Relaxed structures from a DFT study of these cases:
- tetrakis(dimethylamido)hafnium adsorbed on a full inhibitor layer of ethanol (bound by EtOH + OH* → C2H5O* + H2O; 5.6 per nm²) on Cu2O(100) with 5.6 bridging OH per nm² (a model of copper's native oxide)
- the reaction [C2H5O]* + Hf(NMe2)4 → NMe2* + [C2H5O]Hf(NMe2)3 (Hf(NMe2)4 = tetrakis(dimethylamido)hafnium) at a full inhibitor layer of ethanol (bound by EtOH + OH* → C2H5O* + H2O; 5.6 per nm²) on Cu2O(100) with 5.6 bridging OH per nm² (a model of copper's native oxide)
- the reaction Hf(NMe2)4 → Hf(NMe2)3* + NMe2* (Hf(NMe2)4 = tetrakis(dimethylamido)hafnium) at a full inhibitor layer of ethanol (bound by EtOH + OH* → C2H5O* + H2O; 5.6 per nm²) on Cu2O(100) with 5.6 bridging OH per nm² (a model of copper's native oxide)
- tetrakis(dimethylamido)hafnium adsorbed on a full inhibitor layer of ethanol (bound by EtOH + OH* → C2H5O* + H2O; 5.6 per nm²), less one molecule per cell, on Cu2O(100) with 5.6 bridging OH per nm² (a model of copper's native oxide)
- the reaction O-H* + Hf(NMe2)4 → O-Hf(NMe2)3* + HNMe2 (Hf(NMe2)4 = tetrakis(dimethylamido)hafnium) at a full inhibitor layer of ethanol (bound by EtOH + OH* → C2H5O* + H2O; 5.6 per nm²), less one molecule per cell, on Cu2O(100) with 5.6 bridging OH per nm² (a model of copper's native oxide)
- the reaction Hf(NMe2)4 → Hf(NMe2)3* + NMe2* (Hf(NMe2)4 = tetrakis(dimethylamido)hafnium) at a full inhibitor layer of ethanol (bound by EtOH + OH* → C2H5O* + H2O; 5.6 per nm²), less one molecule per cell, on Cu2O(100) with 5.6 bridging OH per nm² (a model of copper's native oxide)
- the reaction [C2H5O]* + Hf(NMe2)4 → NMe2* + [C2H5O]Hf(NMe2)3 (Hf(NMe2)4 = tetrakis(dimethylamido)hafnium) at a full inhibitor layer of ethanol (bound by EtOH + OH* → C2H5O* + H2O; 5.6 per nm²), less one molecule per cell, on Cu2O(100) with 5.6 bridging OH per nm² (a model of copper's native oxide)

They can include metastable forms and reference structures, such as a clean host or a free molecule. Learned potentials proposed many of the starting structures, and made any amorphous part.

A slab (C22Cu64H68HfN4O40), relaxed in r2SCAN+rVV10 with the first 56 atoms held:
199
Lattice="11.9648 0 0 0 11.9648 0 0 0 30" pbc="T T F"
H 2.984 0.804 6.008
H 8.967 0.816 6.012
H 5.975 3.802 6.002
H 11.955 3.81 6.005
H 2.991 6.791 6.003
H 8.97 6.787 6
H 5.982 9.79 6.003
H 11.963 9.783 6.015
O 5.976 2.989 6.521
O 11.957 2.994 6.521
O 2.989 5.976 6.522
O 8.971 5.975 6.521
O 5.98 8.975 6.521
O 11.962 8.967 6.53
O 2.984 11.954 6.526
O 8.966 11.963 6.525
Cu 1.565 0.014 7.71
Cu 4.402 0.014 7.711
Cu 7.549 0.019 7.712
Cu 10.384 0.017 7.71
Cu 1.411 3.013 7.706
Cu 4.558 3.011 7.706
Cu 7.394 3.013 7.707
Cu 10.54 3.014 7.707
Cu 1.57 6.001 7.707
Cu 4.406 5.999 7.709
Cu 7.552 5.999 7.706
Cu 10.388 6.001 7.708
Cu 1.416 8.988 7.714
Cu 4.563 8.997 7.707
Cu 7.397 8.995 7.708
Cu 10.542 8.988 7.713
O 5.975 0.001 8.656
O 2.984 2.989 8.651
O 8.967 2.991 8.653
O 5.98 5.982 8.652
O 11.962 5.983 8.652
O 2.992 8.972 8.655
O 8.968 8.971 8.656
O 11.957 11.963 8.655
Cu 2.983 1.487 9.713
Cu 5.978 1.505 9.71
Cu 8.969 1.488 9.714
Cu 11.959 1.503 9.708
Cu 2.985 4.491 9.708
Cu 5.98 4.481 9.716
Cu 8.97 4.493 9.71
Cu 11.96 4.482 9.714
Cu 2.989 7.469 9.715
Cu 5.978 7.486 9.708
Cu 8.969 7.469 9.718
Cu 11.961 7.485 9.71
Cu 2.986 10.476 9.71
Cu 5.977 10.463 9.717
Cu 8.969 10.476 9.71
Cu 11.958 10.46 9.715
O 3.064 0.003 10.793
O 0.07 2.987 10.784
O 5.94 2.993 10.782
O 3.163 5.98 10.782
O 8.853 5.972 10.8
O 0.057 8.966 10.79
O 5.852 8.972 10.79
O 8.814 11.962 10.78
Cu 10.455 5.898 11.728
Cu 10.442 8.89 11.744
Cu 1.425 11.953 11.655
Cu 10.493 2.918 11.791
Cu 7.439 2.957 11.834
Cu 1.618 5.945 11.764
Cu 10.344 11.891 11.795
Cu 1.569 2.976 11.875
Cu 4.488 2.98 11.902
Cu 7.325 8.912 11.893
Cu 1.507 9.066 11.946
Cu 4.356 9.145 11.862
Cu 7.364 11.814 11.92
Cu 4.542 11.875 11.925
Cu 4.572 6.136 11.971
Cu 7.413 6.11 11.971
O 0.062 5.866 12.712
O 8.971 2.89 12.833
O 8.924 8.791 12.785
O 11.904 11.806 12.76
O 3.034 3.011 13.012
O 5.992 6.343 13.142
O 2.966 9.312 13.058
O 5.959 11.645 13.109
Cu 2.827 1.289 13.639
Cu 11.937 7.479 13.611
Cu 11.931 1.424 13.706
Cu 6.006 1.457 13.672
Cu 0.034 4.287 13.678
Cu 9.306 7.203 13.68
Cu 11.699 10.261 13.746
Cu 8.947 10.417 13.668
Cu 8.904 1.318 13.778
Cu 9.282 4.402 13.811
Cu 5.863 4.615 13.773
Cu 2.896 7.631 13.789
Cu 5.46 8.118 13.782
Cu 2.964 4.65 13.861
H 1.947 11.14 13.872
Cu 6.412 10.317 14.421
O 2.579 11.622 14.425
O 5.911 3.015 14.707
Cu 3.904 9.963 14.672
O 11.9 2.861 14.872
O 9.438 5.835 14.943
O 2.694 6.165 14.903
O 11.634 8.805 14.892
O 8.745 11.815 14.888
H 8.403 8.493 15.165
H 6.616 6.88 15.324
H 4.353 0.519 15.426
H 1.918 2.919 15.507
H 11.407 5.823 15.625
H 7.703 3.504 15.653
H 1.552 9.074 15.737
H 10.621 11.805 15.777
C 0.901 2.869 15.928
C 6.734 3.028 15.876
C 10.374 5.893 16.013
H 4.454 6.195 16.008
C 0.554 8.71 16.017
H 5.924 0.094 16.118
C 7.847 8.472 16.112
O 6.92 9.559 16.139
C 9.564 11.694 16.057
H 0.926 0.745 16.202
H 6.952 1.993 16.155
C 3.378 6.34 16.153
C 4.838 0.042 16.286
C 7.109 7.159 16.262
H 0.663 7.649 16.274
H 0.743 3.78 16.51
H 10.251 3.813 16.516
H 7.772 6.338 16.524
H 10.279 6.876 16.492
H 3.24 7.377 16.482
N 4.414 10.612 16.502
H 9.427 10.686 16.459
H 2.348 11.14 16.584
H 9.296 1.767 16.695
H 5.828 4.777 16.744
C 0.77 1.646 16.802
H 2.995 4.353 16.881
H 8.576 8.616 16.91
C 6.044 3.742 17.016
C 10.127 4.781 17.008
H 6.323 7.24 17.019
H 0.003 10.549 17.016
C 9.182 0.755 17.094
H 4.596 0.652 17.16
C 2.844 5.388 17.192
C 0.005 9.473 17.201
C 3.113 10.649 17.189
H 11.75 1.605 17.268
H 5.102 3.248 17.263
H 8.147 0.612 17.407
H 9.117 4.84 17.421
H 1.776 5.555 17.352
H 10.946 9.155 17.407
H 2.791 9.633 17.408
H 1.53 1.661 17.589
H 10.838 4.845 17.836
H 6.678 3.746 17.908
H 9.814 0.654 17.979
H 3.363 5.539 18.139
H 0.607 9.28 18.092
Hf 5.976 9.75 18.062
H 3.199 11.203 18.137
H 6.237 1.211 18.199
H 7.982 7.26 18.715
H 6.128 6.507 18.814
H 9.519 8.105 18.882
N 4.867 8.217 18.918
N 7.801 9.349 19.043
C 5.925 0.876 19.184
C 8.474 8.079 19.236
H 9.62 10.422 19.243
N 5.727 11.412 19.235
H 2.811 7.884 19.327
H 5.011 1.432 19.452
C 5.373 6.963 19.452
H 3.332 9.568 19.496
H 4.565 6.23 19.564
C 3.642 8.535 19.642
H 8.155 11.35 19.605
C 8.611 10.365 19.688
H 6.703 1.188 19.899
H 8.521 7.812 20.304
H 5.817 7.098 20.451
C 5.531 11.013 20.624
H 3.772 8.389 20.725
H 5.503 9.927 20.73
H 8.759 10.143 20.757
H 4.595 11.42 21.033
H 6.355 11.375 21.255

A slab (C14Cu64H45NO39), relaxed in r2SCAN+rVV10 with the first 56 atoms held:
163
Lattice="11.9648 0 0 0 11.9648 0 0 0 30" pbc="T T F"
H 2.984 0.804 6.008
H 8.967 0.816 6.012
H 5.975 3.802 6.002
H 11.955 3.81 6.005
H 2.991 6.791 6.003
H 8.97 6.787 6
H 5.982 9.79 6.003
H 11.963 9.783 6.015
O 5.976 2.989 6.521
O 11.957 2.994 6.521
O 2.989 5.976 6.522
O 8.971 5.975 6.521
O 5.98 8.975 6.521
O 11.962 8.967 6.53
O 2.984 11.954 6.526
O 8.966 11.963 6.525
Cu 1.565 0.014 7.71
Cu 4.402 0.014 7.711
Cu 7.549 0.019 7.712
Cu 10.384 0.017 7.71
Cu 1.411 3.013 7.706
Cu 4.558 3.011 7.706
Cu 7.394 3.013 7.707
Cu 10.54 3.014 7.707
Cu 1.57 6.001 7.707
Cu 4.406 5.999 7.709
Cu 7.552 5.999 7.706
Cu 10.388 6.001 7.708
Cu 1.416 8.988 7.714
Cu 4.563 8.997 7.707
Cu 7.397 8.995 7.708
Cu 10.542 8.988 7.713
O 5.975 0.001 8.656
O 2.984 2.989 8.651
O 8.967 2.991 8.653
O 5.98 5.982 8.652
O 11.962 5.983 8.652
O 2.992 8.972 8.655
O 8.968 8.971 8.656
O 11.957 11.963 8.655
Cu 2.983 1.487 9.713
Cu 5.978 1.505 9.71
Cu 8.969 1.488 9.714
Cu 11.959 1.503 9.708
Cu 2.985 4.491 9.708
Cu 5.98 4.481 9.716
Cu 8.97 4.493 9.71
Cu 11.96 4.482 9.714
Cu 2.989 7.469 9.715
Cu 5.978 7.486 9.708
Cu 8.969 7.469 9.718
Cu 11.961 7.485 9.71
Cu 2.986 10.476 9.71
Cu 5.977 10.463 9.717
Cu 8.969 10.476 9.71
Cu 11.958 10.46 9.715
O 0.029 2.987 10.801
O 5.95 2.997 10.799
O 3.115 5.974 10.79
O 8.886 5.976 10.798
O 5.871 8.975 10.78
O 11.927 8.965 10.784
O 2.949 11.963 10.783
O 9.042 11.961 10.778
Cu 4.517 0.009 11.751
Cu 7.528 0 11.8
Cu 1.577 5.93 11.795
Cu 10.426 5.92 11.809
Cu 10.415 8.894 11.828
Cu 4.317 9.132 11.791
Cu 1.429 11.938 11.82
Cu 1.505 2.897 11.923
Cu 4.464 2.933 11.9
Cu 7.443 2.988 11.888
Cu 10.48 2.964 11.861
Cu 4.565 5.963 11.946
Cu 7.339 8.922 11.888
Cu 1.407 9.019 11.921
Cu 10.493 11.904 11.898
Cu 7.446 5.992 11.958
O 0.029 5.88 12.776
O 6.018 11.932 12.803
O 8.969 2.956 12.925
O 8.894 8.82 12.86
O 2.997 2.82 13.018
O 2.886 9.184 12.973
O 0.005 11.826 12.985
O 6.012 6.096 13.108
Cu 5.541 7.902 13.512
Cu 5.927 1.54 13.743
Cu 2.921 7.471 13.677
Cu 11.918 7.454 13.731
Cu 3.072 1.118 13.771
Cu 11.928 4.321 13.759
Cu 3.02 4.477 13.831
Cu 6.359 10.341 13.832
Cu 8.918 10.402 13.793
Cu 9.006 1.365 13.854
Cu 11.914 1.483 13.855
Cu 5.907 4.438 13.889
Cu 9.099 4.504 13.915
Cu 9.084 7.289 13.857
Cu 11.802 10.226 13.871
Cu 4.109 9.672 14.388
H 2.146 11.104 14.386
O 3.008 11.458 14.651
O 2.84 6.022 14.847
O 5.798 2.931 14.957
O 11.87 2.935 14.999
O 11.79 8.783 15.029
O 8.87 11.843 14.955
O 9.12 5.927 15.103
N 5.629 9.839 15.547
H 1.885 3.261 15.552
H 1.833 8.75 15.61
H 11.132 5.98 15.664
H 6.346 7.845 15.668
H 7.722 2.84 15.756
H 4.676 5.953 15.827
H 10.756 11.743 15.83
H 5.089 11.854 15.885
C 0.914 3.022 16.013
C 3.63 6.223 16.027
C 6.671 2.825 16.085
C 10.126 6.013 16.118
C 0.824 8.695 16.053
C 9.695 11.693 16.116
H 1.392 0.929 16.162
H 3.614 7.293 16.267
C 6.22 8.733 16.297
C 5.531 11.012 16.421
H 0.733 7.705 16.519
H 9.518 10.691 16.525
H 6.49 1.849 16.552
H 10.111 3.928 16.608
H 6.684 4.906 16.644
H 10.027 6.991 16.606
H 0.809 10.769 16.626
H 9.601 1.779 16.749
H 0.649 3.861 16.665
H 7.214 9.013 16.676
C 1.036 1.741 16.804
H 6.529 11.302 16.78
H 3.152 4.357 17.001
C 9.383 0.785 17.147
C 6.417 3.936 17.076
C 9.977 4.888 17.113
C 0.66 9.788 17.082
H 0.078 1.461 17.244
C 3.088 5.429 17.193
H 5.599 8.453 17.16
H 4.897 10.8 17.294
H 8.332 0.747 17.438
H 5.367 3.95 17.367
H 2.043 5.687 17.376
H 11.631 9.754 17.532
H 1.765 1.867 17.609
H 8.992 4.914 17.579
H 10.734 4.973 17.898
H 1.406 9.67 17.872
H 9.993 0.631 18.041
H 7.021 3.783 17.974
H 3.664 5.651 18.095

A molecule (C8H23HfN3O), relaxed in r2SCAN+rVV10:
36
C8H23HfN3O
C -0.729 -2.836 -2.349
C 0.389 -1.851 -2.64
O 0.42 -0.82 -1.698
H -1.698 -2.335 -2.387
H -0.606 -3.266 -1.353
H -0.732 -3.648 -3.08
H 1.356 -2.372 -2.64
H 0.257 -1.42 -3.641
Hf 0.173 0.188 -0.063
C 2.609 1.343 1.607
N 1.888 0.239 1.018
C 2.595 -1.018 1.168
H 3.607 1.465 1.158
H 2.059 2.275 1.465
H 2.758 1.198 2.687
H 2.036 -1.838 0.702
H 2.736 -1.281 2.227
H 3.589 -0.991 0.699
C 0.259 2.791 -1.56
N -0.394 2.096 -0.467
C -1.451 2.885 0.122
H 1.04 2.167 -2.007
H 0.736 3.722 -1.221
H -0.448 3.055 -2.36
H -1.936 2.332 0.929
H -1.067 3.827 0.542
H -2.221 3.154 -0.618
C -1.196 -1.133 2.49
N -1.241 -0.634 1.135
C -2.538 -0.835 0.519
H -1.932 -0.626 3.131
H -1.417 -2.21 2.536
H -0.207 -0.969 2.92
H -3.335 -0.314 1.07
H -2.548 -0.443 -0.506
H -2.812 -1.899 0.464
